Relaxed structures: Fd-3m MgCu2(111) on Pm-3m BaSnO3(100)

5 cells of MgCu2(111) on 6 of BaSnO3(100), with [1-21] along [010]; the film is strained by +0.8% and −3.0% in the plane and +0.9% along its normal. The learned potential PET-MAD placed the film on the substrate, for up to three pairs of terminations. DFT then relaxed up to 6 Å on each side of the interface, with the rest of the substrate held and the rest of the film rigid, and the same atoms of each slab alone.

The interface (30 Ba, 60 Cu, 30 Mg, 90 O and 30 Sn atoms), relaxed in r2SCAN+rVV10:
240
Lattice="-8.2465 0 0 -4.1233 -12.3698 0 0 0 44.8" pbc="T T F"
O -10.311 -10.31 6.922
O -6.188 -10.31 6.922
O -6.188 -6.186 6.922
O -2.065 -6.186 6.922
O -6.188 -2.063 6.922
O -2.065 -2.063 6.922
Ba -8.245 -8.248 7.046
Ba -4.122 -8.248 7.046
Ba -8.245 -4.125 7.046
Ba -4.122 -4.125 7.046
Ba -8.245 -0.001 7.046
Ba -4.122 -0.001 7.046
Sn -10.309 -10.31 8.961
O -8.246 -10.31 8.982
Sn -6.186 -10.31 8.961
O -4.123 -10.31 8.982
O -10.308 -8.248 8.982
O -6.184 -8.248 8.982
O -8.246 -6.187 8.982
Sn -6.186 -6.187 8.961
O -4.123 -6.187 8.982
Sn -2.063 -6.187 8.961
O -6.184 -4.125 8.982
O -2.061 -4.125 8.982
O -8.246 -2.063 8.982
Sn -6.186 -2.064 8.961
O -4.123 -2.063 8.982
Sn -2.063 -2.064 8.961
O -6.184 -0.002 8.982
O -2.061 -0.002 8.982
O -10.309 -10.308 11.031
O -6.186 -10.308 11.031
O -6.186 -6.185 11.031
O -2.063 -6.185 11.031
O -6.186 -2.061 11.031
O -2.063 -2.061 11.031
Ba -8.249 -8.249 11.06
Ba -4.126 -8.249 11.06
Ba -8.249 -4.126 11.06
Ba -4.126 -4.126 11.06
Ba -4.126 -0.003 11.06
Ba -0.003 -0.003 11.06
Sn -10.308 -10.308 13.095
O -8.246 -10.308 13.095
Sn -6.185 -10.308 13.095
O -4.123 -10.308 13.095
O -10.308 -8.246 13.095
O -6.185 -8.246 13.095
O -8.246 -6.185 13.095
Sn -6.185 -6.185 13.095
O -4.123 -6.185 13.095
Sn -2.062 -6.185 13.095
O -6.185 -4.123 13.095
O -2.062 -4.123 13.095
O -8.246 -2.062 13.095
Sn -6.185 -2.062 13.095
O -4.123 -2.062 13.095
Sn -2.062 -2.062 13.095
O -6.185 0 13.095
O -2.062 0 13.095
O -10.308 -10.308 15.156
O -6.185 -10.308 15.156
Ba -8.246 -8.246 15.156
Ba -4.123 -8.246 15.156
O -6.185 -6.185 15.156
O -2.062 -6.185 15.156
Ba -8.246 -4.123 15.156
Ba -4.123 -4.123 15.156
O -6.185 -2.062 15.156
O -2.062 -2.062 15.156
Ba -4.123 0 15.156
Ba 0 0 15.156
Sn -10.308 -10.308 17.218
O -8.246 -10.308 17.218
Sn -6.185 -10.308 17.218
O -4.123 -10.308 17.218
O -10.308 -8.246 17.218
O -6.185 -8.246 17.218
O -8.246 -6.185 17.218
Sn -6.185 -6.185 17.218
O -4.123 -6.185 17.218
Sn -2.062 -6.185 17.218
O -6.185 -4.123 17.218
O -2.062 -4.123 17.218
O -8.246 -2.062 17.218
Sn -6.185 -2.062 17.218
O -4.123 -2.062 17.218
Sn -2.062 -2.062 17.218
O -6.185 0 17.218
O -2.062 0 17.218
O -10.308 -10.308 19.28
O -6.185 -10.308 19.28
Ba -8.246 -8.246 19.28
Ba -4.123 -8.246 19.28
O -6.185 -6.185 19.28
O -2.062 -6.185 19.28
Ba -8.246 -4.123 19.28
Ba -4.123 -4.123 19.28
O -6.185 -2.062 19.28
O -2.062 -2.062 19.28
Ba -4.123 0 19.28
Ba 0 0 19.28
O -8.245 -6.151 21.332
Sn -6.182 -6.194 21.325
Sn -2.067 -6.202 21.339
O -6.174 -4.125 21.343
Sn -6.178 -2.055 21.348
Sn -2.05 -2.056 21.323
O -4.116 -2.021 21.331
O -10.339 -12.365 21.447
O -6.109 -12.366 21.375
Sn -10.317 -10.302 21.367
O -8.239 -10.35 21.361
Sn -6.161 -10.302 21.369
O -4.117 -10.282 21.428
O -10.286 -8.254 21.351
O -6.186 -8.245 21.432
O -4.129 -6.222 21.352
O -2.056 -4.129 21.383
O -8.236 -2.093 21.411
Ba -4.129 -4.172 23.222
Ba -8.183 -12.341 23.266
Ba -8.264 -8.228 23.255
Ba -8.219 -4.095 23.3
O -2.084 -6.25 23.446
O -6.231 -6.07 23.428
O -2.112 -2.05 23.422
Ba -12.36 -12.351 23.461
O -6.193 -10.377 23.529
O -10.324 -10.238 23.51
O -6.136 -2.155 23.49
Ba -4.064 -8.279 23.574
O -8.282 -9.621 25.403
O -8.192 -6.662 25.436
O -8.302 -2.232 25.405
O -5.451 -0.016 25.415
O -4.087 -10.501 25.534
Sn -6.235 -6.244 25.457
Sn -2.017 -5.903 25.548
O -4.269 -5.745 25.472
O -4.046 -2.877 25.494
Sn -2.118 -2.21 25.465
Sn -10.216 -10.402 25.627
Sn -6.038 -1.981 25.565
Sn -6.286 -10.264 25.654
O -5.787 -8.169 25.788
O -2.522 -0.331 26.036
O -10.515 -7.816 26.267
O -6.529 -4.631 26.673
Mg -8.549 -8.12 26.758
Mg -4.438 -4.357 26.887
Mg -4.236 -0.096 27.125
O -1.828 -3.033 27.288
Mg -8.106 -2.938 27.322
Mg -4.151 -10.208 27.55
Cu -5.701 -7.865 27.843
Cu -9.902 -4.993 27.991
Cu -1.533 -0.12 27.971
Cu -9.782 -10.307 28.111
Cu -5.613 -2.301 28.095
Mg -2.859 -7.526 28.22
Mg -6.972 -5.317 28.507
Mg -7.021 -10.147 28.672
Mg -7.012 -0.23 28.711
Mg -2.918 -2.547 28.79
Cu -9.083 -6.405 29.821
Cu -4.93 -6.413 29.828
Cu -9.069 -8.851 29.912
Cu -4.896 -8.857 29.907
Cu -7.009 -7.65 29.889
Cu -4.945 -3.928 29.879
Cu -4.93 -11.344 29.991
Cu -2.904 -5.169 30.006
Cu -7.037 -2.704 29.996
Cu -0.812 -1.419 30.032
Cu -2.88 -0.196 30.05
Cu -9.041 -11.34 30.098
Cu -11.127 -10.091 30.068
Cu -9.04 -3.965 30.071
Cu -4.939 -1.44 30.16
Mg -2.876 -7.624 31.398
Mg -6.993 -5.17 31.473
Mg -7.003 -10.068 31.554
Mg -2.874 -2.705 31.608
Mg -6.996 -0.187 31.601
Cu -4.3 -10.069 32.018
Cu -8.392 -7.597 31.953
Cu -4.299 -5.161 31.976
Cu -8.384 -2.67 32.031
Cu -4.248 -0.177 32.071
Mg -9.779 -10.052 32.509
Mg -5.642 -7.614 32.474
Mg -9.78 -5.189 32.507
Mg -5.666 -2.699 32.511
Mg -1.529 -0.182 32.517
Cu -11.854 -11.323 34.029
Cu -7.731 -11.326 34.029
Cu -5.665 -10.088 34.032
Cu -3.608 -8.852 34.029
Cu -7.731 -8.85 34.029
Cu -9.789 -7.614 34.032
Cu -7.731 -6.378 34.029
Cu -3.608 -6.376 34.029
Cu -5.665 -5.14 34.032
Cu -7.731 -3.902 34.029
Cu -3.608 -3.905 34.029
Cu -1.542 -2.666 34.032
Cu -7.731 -1.431 34.029
Cu -3.608 -1.428 34.029
Cu -5.666 -0.192 34.032
Mg -9.801 -10.091 35.505
Mg -5.678 -7.617 35.505
Mg -9.801 -5.143 35.505
Mg -5.678 -2.669 35.505
Mg -1.554 -0.195 35.505
Cu -7.059 -10.088 36.015
Cu -2.936 -7.614 36.015
Cu -7.059 -5.14 36.015
Cu -2.936 -2.666 36.015
Cu -7.059 -0.192 36.015
Mg -4.326 -10.089 36.638
Mg -8.449 -7.615 36.638
Mg -4.326 -5.141 36.638
Mg -8.449 -2.667 36.638
Mg -4.326 -0.194 36.638
Cu -10.51 -11.305 37.947
Cu -6.386 -11.344 37.948
Cu -8.468 -10.09 37.947
Cu -10.509 -8.87 37.948
Cu -6.387 -8.831 37.947
Cu -4.345 -7.616 37.947
Cu -6.386 -6.396 37.948
Cu -2.264 -6.357 37.947
Cu -8.468 -5.142 37.947
Cu -6.387 -3.883 37.947
Cu -2.263 -3.922 37.948
Cu -4.345 -2.668 37.947
Cu -6.386 -1.448 37.948
Cu -2.264 -1.409 37.947
Cu -0.221 -0.194 37.947

The strained slab of Fd-3m MgCu2(111) alone (60 Cu and 30 Mg atoms), relaxed in r2SCAN+rVV10:
90
Lattice="-8.2465 0 0 -4.1233 -12.3698 0 0 0 24" pbc="T T F"
Mg -4.214 -10.1 6.778
Mg -8.337 -7.626 6.778
Mg -4.214 -5.152 6.778
Mg -8.337 -2.678 6.778
Mg -4.214 -0.204 6.778
Cu -9.722 -10.1 7.243
Cu -5.599 -7.625 7.243
Cu -9.722 -5.152 7.243
Cu -5.599 -2.678 7.243
Cu -1.476 -0.204 7.243
Mg -6.987 -10.098 7.774
Mg -2.864 -7.625 7.774
Mg -6.987 -5.151 7.774
Mg -2.864 -2.677 7.774
Mg -6.987 -0.203 7.774
Cu -9.05 -11.332 9.252
Cu -4.928 -11.331 9.256
Cu -11.114 -10.097 9.264
Cu -9.052 -8.857 9.256
Cu -4.927 -8.858 9.252
Cu -6.991 -7.623 9.264
Cu -9.05 -6.384 9.252
Cu -4.928 -6.383 9.256
Cu -2.867 -5.149 9.264
Cu -9.052 -3.909 9.256
Cu -4.927 -3.91 9.252
Cu -6.991 -2.675 9.264
Cu -4.928 -1.435 9.256
Cu -0.803 -1.436 9.252
Cu -2.867 -0.201 9.264
Mg -6.997 -10.093 10.76
Mg -2.874 -7.619 10.76
Mg -6.997 -5.145 10.76
Mg -2.874 -2.671 10.76
Mg -6.997 -0.197 10.76
Cu -4.26 -10.089 11.259
Cu -8.383 -7.615 11.259
Cu -4.26 -5.141 11.259
Cu -8.383 -2.667 11.259
Cu -4.26 -0.193 11.259
Mg -9.766 -10.096 11.752
Mg -5.643 -7.622 11.752
Mg -9.766 -5.148 11.752
Mg -5.643 -2.674 11.752
Mg -1.52 -0.2 11.752
Cu -11.834 -11.33 13.266
Cu -7.711 -11.333 13.266
Cu -5.645 -10.094 13.269
Cu -7.71 -8.856 13.266
Cu -3.587 -8.859 13.266
Cu -9.768 -7.62 13.269
Cu -7.711 -6.385 13.266
Cu -3.587 -6.382 13.266
Cu -5.645 -5.146 13.269
Cu -7.71 -3.908 13.266
Cu -3.587 -3.911 13.266
Cu -1.522 -2.672 13.269
Cu -7.711 -1.437 13.266
Cu -3.587 -1.434 13.266
Cu -5.645 -0.199 13.269
Mg -9.78 -10.097 14.742
Mg -5.657 -7.623 14.742
Mg -9.78 -5.149 14.742
Mg -5.657 -2.675 14.742
Mg -1.534 -0.201 14.742
Cu -7.038 -10.094 15.252
Cu -2.915 -7.62 15.252
Cu -7.038 -5.146 15.252
Cu -2.915 -2.672 15.252
Cu -7.039 -0.198 15.252
Mg -4.305 -10.096 15.875
Mg -8.428 -7.622 15.875
Mg -4.305 -5.148 15.875
Mg -8.428 -2.674 15.875
Mg -4.305 -0.2 15.875
Cu -6.365 -11.351 17.185
Cu -10.489 -11.311 17.184
Cu -8.447 -10.096 17.184
Cu -10.488 -8.877 17.185
Cu -6.366 -8.837 17.184
Cu -4.324 -7.622 17.184
Cu -6.365 -6.403 17.185
Cu -2.243 -6.363 17.184
Cu -8.447 -5.148 17.184
Cu -6.366 -3.889 17.184
Cu -2.242 -3.929 17.185
Cu -4.324 -2.674 17.184
Cu -6.365 -1.455 17.185
Cu -2.243 -1.415 17.184
Cu -0.201 -0.2 17.184

The interface (30 Ba, 60 Cu, 30 Mg, 90 O and 30 Sn atoms), relaxed in r2SCAN+rVV10:
240
Lattice="-8.2465 0 0 -4.1233 -12.3698 0 0 0 44.8" pbc="T T F"
O -10.311 -10.31 6.695
O -6.188 -10.31 6.695
O -6.188 -6.186 6.695
O -2.065 -6.186 6.695
O -6.188 -2.063 6.695
O -2.065 -2.063 6.695
Ba -8.245 -8.248 6.819
Ba -4.122 -8.248 6.819
Ba -8.245 -4.125 6.819
Ba -4.122 -4.125 6.819
Ba -8.245 -0.001 6.819
Ba -4.122 -0.001 6.819
Sn -10.309 -10.31 8.734
Sn -6.186 -10.31 8.734
Sn -6.186 -6.187 8.734
Sn -2.063 -6.187 8.734
Sn -6.186 -2.064 8.734
Sn -2.063 -2.064 8.734
O -8.246 -10.31 8.755
O -4.123 -10.31 8.755
O -10.308 -8.248 8.756
O -6.184 -8.248 8.756
O -8.246 -6.187 8.755
O -4.123 -6.187 8.755
O -6.184 -4.125 8.756
O -2.061 -4.125 8.756
O -8.246 -2.063 8.755
O -4.123 -2.063 8.755
O -6.184 -0.002 8.756
O -2.061 -0.002 8.756
O -10.309 -10.308 10.805
O -6.186 -10.308 10.805
Ba -8.249 -8.249 10.834
Ba -4.126 -8.249 10.834
O -6.186 -6.185 10.805
O -2.063 -6.185 10.805
Ba -8.249 -4.126 10.834
Ba -4.126 -4.126 10.834
O -6.186 -2.061 10.805
O -2.063 -2.061 10.805
Ba -4.126 -0.003 10.834
Ba -0.003 -0.003 10.834
Sn -10.308 -10.308 12.868
O -8.246 -10.308 12.868
Sn -6.185 -10.308 12.868
O -4.123 -10.308 12.868
O -10.308 -8.246 12.868
O -6.185 -8.246 12.868
O -8.246 -6.185 12.868
Sn -6.185 -6.185 12.868
O -4.123 -6.185 12.868
Sn -2.062 -6.185 12.868
O -6.185 -4.123 12.868
O -2.062 -4.123 12.868
O -8.246 -2.062 12.868
Sn -6.185 -2.062 12.868
O -4.123 -2.062 12.868
Sn -2.062 -2.062 12.868
O -6.185 0 12.868
O -2.062 0 12.868
O -10.308 -10.308 14.93
O -6.185 -10.308 14.93
Ba -8.246 -8.246 14.93
Ba -4.123 -8.246 14.93
O -6.185 -6.185 14.93
O -2.062 -6.185 14.93
Ba -8.246 -4.123 14.93
Ba -4.123 -4.123 14.93
O -6.185 -2.062 14.93
O -2.062 -2.062 14.93
Ba -4.123 0 14.93
Ba 0 0 14.93
Sn -10.308 -10.308 16.991
O -8.246 -10.308 16.991
Sn -6.185 -10.308 16.991
O -4.123 -10.308 16.991
O -10.308 -8.246 16.991
O -6.185 -8.246 16.991
O -8.246 -6.185 16.991
Sn -6.185 -6.185 16.991
O -4.123 -6.185 16.991
Sn -2.062 -6.185 16.991
O -6.185 -4.123 16.991
O -2.062 -4.123 16.991
O -8.246 -2.062 16.991
Sn -6.185 -2.062 16.991
O -4.123 -2.062 16.991
Sn -2.062 -2.062 16.991
O -6.185 0 16.991
O -2.062 0 16.991
O -10.308 -10.308 19.053
O -6.185 -10.308 19.053
Ba -8.246 -8.246 19.053
Ba -4.123 -8.246 19.053
O -6.185 -6.185 19.053
O -2.062 -6.185 19.053
Ba -8.246 -4.123 19.053
Ba -4.123 -4.123 19.053
O -6.185 -2.062 19.053
O -2.062 -2.062 19.053
Ba -4.123 0 19.053
Ba 0 0 19.053
O -10.249 -12.368 21.116
O -6.247 -12.366 21.094
Sn -10.303 -10.315 21.116
O -8.248 -10.271 21.143
Sn -6.192 -10.313 21.124
O -4.123 -10.344 21.087
O -10.347 -8.254 21.101
O -6.161 -8.251 21.12
Sn -10.308 -6.189 21.128
O -8.247 -6.221 21.102
Sn -6.19 -6.188 21.13
O -4.125 -6.164 21.11
O -6.226 -4.124 21.101
O -2.046 -4.124 21.13
Sn -6.187 -2.057 21.127
O -4.126 -2.095 21.123
Sn -2.066 -2.058 21.13
O -8.249 -2.027 21.079
Ba -4.171 -4.102 23.049
Ba -0.017 -0.019 23.012
Ba -4.129 -8.253 23.052
Ba -8.26 -8.244 23.091
Ba -8.254 -4.106 23.075
O -10.346 -10.291 23.201
O -6.136 -10.318 23.212
O -10.285 -6.254 23.213
O -6.165 -6.199 23.224
O -6.198 -2.057 23.219
O -2.037 -1.987 23.213
Ba -4.095 -0.058 23.177
O -2.497 -4.113 25.049
O -8.244 -10.393 25.113
O -10.864 -12.368 25.174
O -5.624 -12.362 25.206
O -8.205 -5.719 25.227
O -4.149 -1.973 25.234
Sn -10.259 -10.403 25.277
Sn -6.203 -10.351 25.332
O -4.112 -9.944 25.338
O -6.663 -8.257 25.277
O -4.119 -6.638 25.26
Sn -10.254 -6.082 25.338
O -8.214 -2.597 25.258
O -10.025 -8.218 25.411
Sn -6.168 -6.265 25.388
O -5.875 -4.166 25.394
Sn -6.219 -1.966 25.414
Sn -1.989 -2.009 25.421
Mg -4.083 -3.798 26.21
Mg -3.723 -8.235 26.324
Mg -8.28 -8.678 26.438
Mg -4.11 -11.909 26.492
Mg -7.967 -4.171 26.477
Cu -10.229 -10.436 28.014
Cu -1.99 -5.506 28.02
Cu -1.996 -2.993 28.031
Cu -8.12 -11.611 28.143
Cu -6.071 -10.408 28.05
Cu -6.023 -5.5 28.129
Cu -6.092 -0.56 28.093
Cu -1.961 -0.524 28.123
Cu -6.061 -7.926 28.164
Cu -8.101 -6.655 28.227
Cu -6.045 -2.987 28.174
Cu -8.12 -1.812 28.155
Cu -10.186 -7.986 28.306
Cu -3.978 -9.268 28.525
Cu -3.939 -4.281 28.59
Mg -4.03 -1.734 29.535
Mg -4.053 -11.724 29.6
Mg -8.171 -9.187 29.573
Mg -4.03 -6.76 29.618
Mg -8.208 -4.23 29.568
Cu -9.569 -11.667 30.092
Cu -1.319 -1.801 30.133
Cu -5.56 -9.219 30.204
Cu -9.555 -6.638 30.178
Cu -5.559 -4.257 30.216
Mg -6.831 -11.662 30.65
Mg -6.827 -6.708 30.702
Mg -6.813 -1.784 30.683
Mg -10.911 -9.227 30.761
Mg -2.662 -4.23 30.78
Cu -2.725 -1.758 32.149
Cu -10.967 -11.688 32.151
Cu -8.9 -10.441 32.151
Cu -4.787 -10.44 32.165
Cu -6.863 -9.186 32.209
Cu -8.906 -7.952 32.175
Cu -4.781 -7.966 32.179
Cu -2.722 -6.728 32.177
Cu -8.904 -5.473 32.197
Cu -4.783 -5.482 32.172
Cu -6.86 -4.237 32.221
Cu -8.904 -2.998 32.184
Cu -4.782 -3.004 32.175
Cu -4.775 -0.527 32.151
Cu -0.659 -0.533 32.16
Mg -6.862 -11.669 33.672
Mg -10.985 -9.195 33.672
Mg -6.862 -6.721 33.672
Mg -2.738 -4.247 33.672
Mg -6.862 -1.773 33.672
Cu -4.124 -11.664 34.194
Cu -8.248 -9.19 34.194
Cu -4.124 -6.716 34.194
Cu -8.248 -4.242 34.194
Cu -4.124 -1.768 34.194
Mg -9.632 -11.668 34.669
Mg -5.509 -9.194 34.669
Mg -9.632 -6.72 34.669
Mg -5.509 -4.247 34.669
Mg -1.385 -1.773 34.669
Cu -5.507 -11.666 36.184
Cu -11.697 -10.425 36.184
Cu -7.571 -10.426 36.186
Cu -9.631 -9.192 36.184
Cu -7.574 -7.951 36.184
Cu -3.448 -7.952 36.186
Cu -5.507 -6.718 36.184
Cu -7.571 -5.478 36.186
Cu -3.451 -5.477 36.184
Cu -9.631 -4.244 36.184
Cu -7.574 -3.003 36.184
Cu -3.448 -3.004 36.186
Cu -5.507 -1.77 36.184
Cu -7.571 -0.53 36.186
Cu -3.451 -0.529 36.184
Mg -9.656 -11.665 37.649
Mg -5.532 -9.191 37.649
Mg -9.656 -6.718 37.649
Mg -5.532 -4.244 37.649
Mg -1.409 -1.77 37.649
Cu -6.892 -11.666 38.123
Cu -11.016 -9.192 38.123
Cu -6.892 -6.718 38.123
Cu -2.769 -4.244 38.123
Cu -6.892 -1.77 38.123

The strained slab of Fd-3m MgCu2(111) alone (60 Cu and 30 Mg atoms), relaxed in r2SCAN+rVV10:
90
Lattice="-8.2465 0 0 -4.1233 -12.3698 0 0 0 25.6" pbc="T T F"
Mg -4.076 -11.678 7.168
Mg -8.199 -9.204 7.168
Mg -4.076 -6.73 7.168
Mg -8.199 -4.256 7.168
Mg -4.076 -1.782 7.168
Cu -8.19 -11.676 8.446
Cu -4.067 -9.202 8.446
Cu -8.19 -6.728 8.446
Cu -4.067 -4.254 8.446
Cu -8.19 -1.78 8.446
Cu -6.145 -10.455 8.477
Cu -10.27 -10.422 8.476
Cu -10.268 -7.981 8.477
Cu -6.146 -7.948 8.476
Cu -6.145 -5.507 8.477
Cu -2.023 -5.474 8.476
Cu -6.146 -3 8.476
Cu -2.022 -3.033 8.477
Cu -6.145 -0.559 8.477
Cu -2.023 -0.526 8.476
Mg -4.078 -11.671 10.029
Mg -8.201 -9.197 10.029
Mg -4.078 -6.723 10.029
Mg -8.201 -4.249 10.029
Mg -4.078 -1.775 10.029
Cu -9.579 -11.671 10.473
Cu -5.456 -9.197 10.473
Cu -9.579 -6.723 10.473
Cu -5.456 -4.249 10.473
Cu -1.333 -1.775 10.473
Mg -6.847 -11.673 10.995
Mg -10.97 -9.199 10.995
Mg -6.847 -6.725 10.995
Mg -2.724 -4.251 10.995
Mg -6.847 -1.778 10.995
Cu -10.969 -11.671 12.494
Cu -8.91 -10.434 12.494
Cu -4.786 -10.434 12.493
Cu -6.846 -9.198 12.494
Cu -8.909 -7.96 12.493
Cu -4.786 -7.96 12.494
Cu -2.723 -6.724 12.494
Cu -8.91 -5.486 12.494
Cu -4.786 -5.486 12.493
Cu -6.846 -4.25 12.494
Cu -8.909 -3.012 12.493
Cu -4.786 -3.012 12.494
Cu -2.723 -1.776 12.494
Cu -4.786 -0.538 12.493
Cu -0.663 -0.538 12.494
Mg -6.853 -11.675 13.986
Mg -10.976 -9.201 13.986
Mg -6.853 -6.727 13.986
Mg -2.73 -4.253 13.986
Mg -6.853 -1.779 13.986
Cu -4.116 -11.67 14.508
Cu -8.239 -9.196 14.508
Cu -4.116 -6.722 14.508
Cu -8.239 -4.248 14.508
Cu -4.116 -1.774 14.508
Mg -9.624 -11.674 14.983
Mg -5.5 -9.2 14.983
Mg -9.624 -6.726 14.983
Mg -5.5 -4.253 14.983
Mg -1.377 -1.779 14.983
Cu -5.499 -11.672 16.498
Cu -11.689 -10.431 16.498
Cu -7.563 -10.432 16.5
Cu -9.622 -9.198 16.498
Cu -7.566 -7.957 16.498
Cu -3.439 -7.958 16.5
Cu -5.499 -6.724 16.498
Cu -7.563 -5.484 16.5
Cu -3.442 -5.483 16.498
Cu -9.622 -4.25 16.498
Cu -7.566 -3.009 16.498
Cu -3.439 -3.01 16.5
Cu -5.499 -1.776 16.498
Cu -7.563 -0.536 16.5
Cu -3.442 -0.535 16.498
Mg -9.647 -11.671 17.963
Mg -5.524 -9.197 17.963
Mg -9.647 -6.723 17.963
Mg -5.524 -4.25 17.963
Mg -1.401 -1.776 17.963
Cu -6.884 -11.672 18.437
Cu -11.007 -9.198 18.437
Cu -6.884 -6.724 18.437
Cu -2.761 -4.25 18.437
Cu -6.884 -1.776 18.437
